Relaxed surfaces of SbSr2VO6 (Cmc21)

Miller indices refer to the conventional cell with roughly a = 9.3 Å, b = 12.7 Å, c = 5.7 Å. A slab's termination, or an adsorbate's site, needn't be the most stable one. Unless it was free, the lattice is the bulk crystal's, which may come from another functional.

A (130) slab (36 O, 6 Sb, 12 Sr and 6 V atoms), relaxed in r2SCAN with the first 20 atoms held:
60
Lattice="5.5736 0 0 0 15.5274 0 0 0 26.0435" pbc="T T F"
Sr 4.209 6.632 11.648
O 5.077 11.245 11.565
O 2.481 4.627 11.799
Sb 4.185 15.149 12.177
O 0.03 1.159 12.493
O 2.817 1.165 12.508
O 5.077 8.67 12.72
V 4.494 10.273 12.847
Sr 1.422 12.346 12.848
O 2.792 10.318 12.947
O 0.006 5.209 13.097
Sr 4.209 3.181 13.196
V 1.707 5.254 13.196
O 2.29 6.857 13.323
O 0.03 14.362 13.536
O 2.817 14.369 13.55
Sb 1.398 0.379 13.866
O 5.268 10.9 14.244
Sr 1.422 8.895 14.396
O 2.29 4.283 14.478
O 5.124 4.46 7.888
O 2.821 13.323 7.951
Sr 4.221 15.345 7.985
Sb 4.285 8.184 8.331
O 0.121 9.662 8.666
O 5.207 1.783 8.758
O 2.979 9.677 8.784
O 0.122 13.693 8.803
O 2.811 3.324 9.035
V 4.529 3.367 8.992
V 1.794 13.793 9.213
Sr 1.428 5.336 9.253
Sr 4.294 11.656 9.294
O 2.287 15.427 9.48
O 2.83 7.299 9.613
O 0.041 7.344 9.705
Sb 1.482 8.923 9.974
Sr 1.434 1.965 10.52
O 5.245 3.86 10.488
O 2.219 12.817 10.536
O 5.006 2.71 15.508
Sr 4.22 13.562 15.523
O 2.458 11.667 15.555
Sb 4.269 6.605 16.069
O 2.828 8.183 16.339
O 0.043 8.229 16.431
O 5.074 0.101 16.563
Sr 1.507 3.871 16.75
V 4.58 1.734 16.83
Sr 4.214 10.192 16.79
O 0.024 12.204 17.008
V 1.742 12.161 17.052
O 2.909 1.834 17.241
O 0.192 5.85 17.259
O 2.42 13.744 17.285
O 2.907 5.866 17.378
Sb 1.499 7.344 17.712
Sr 1.434 0.183 18.059
O 0.034 2.204 18.093
O 2.337 11.067 18.155

A (010) slab (24 O, 4 Sb, 8 Sr and 4 V atoms), relaxed in r2SCAN with the first 14 atoms held:
40
Lattice="5.5736 0 0 0 9.445 0 0 0 27.9179" pbc="T T F"
Sb 1.398 0 11.707
Sr 4.209 2.831 12.242
Sr 4.209 6.614 12.242
O 0.006 4.723 12.982
V 1.707 4.723 13.091
O 2.29 3.312 13.863
O 2.29 6.133 13.863
O 5.077 1.411 14.055
O 5.077 8.034 14.055
V 4.494 0 14.827
O 2.792 0 14.936
Sr 1.422 1.891 15.676
Sr 1.422 7.554 15.676
Sb 4.185 4.723 16.211
O 5.107 3.303 7.913
O 5.107 6.142 7.913
V 4.485 4.723 8.569
O 2.756 4.723 8.657
Sr 1.372 2.947 9.412
Sr 1.372 6.498 9.412
Sb 4.199 0 9.859
O 5.258 4.723 10.158
O 2.806 1.27 10.747
O 2.806 8.175 10.747
O 0.021 1.261 10.786
O 0.021 8.184 10.786
O 2.462 4.723 11.556
O 5.249 0 16.362
O 2.807 3.461 17.132
O 2.807 5.984 17.132
O 0.019 3.453 17.171
O 0.019 5.992 17.171
O 2.471 0 17.76
Sb 1.412 4.723 18.059
Sr 4.159 1.776 18.505
Sr 4.159 7.669 18.505
V 1.698 0 19.349
O 5.543 0 19.261
O 2.321 1.42 20.005
O 2.321 8.025 20.005
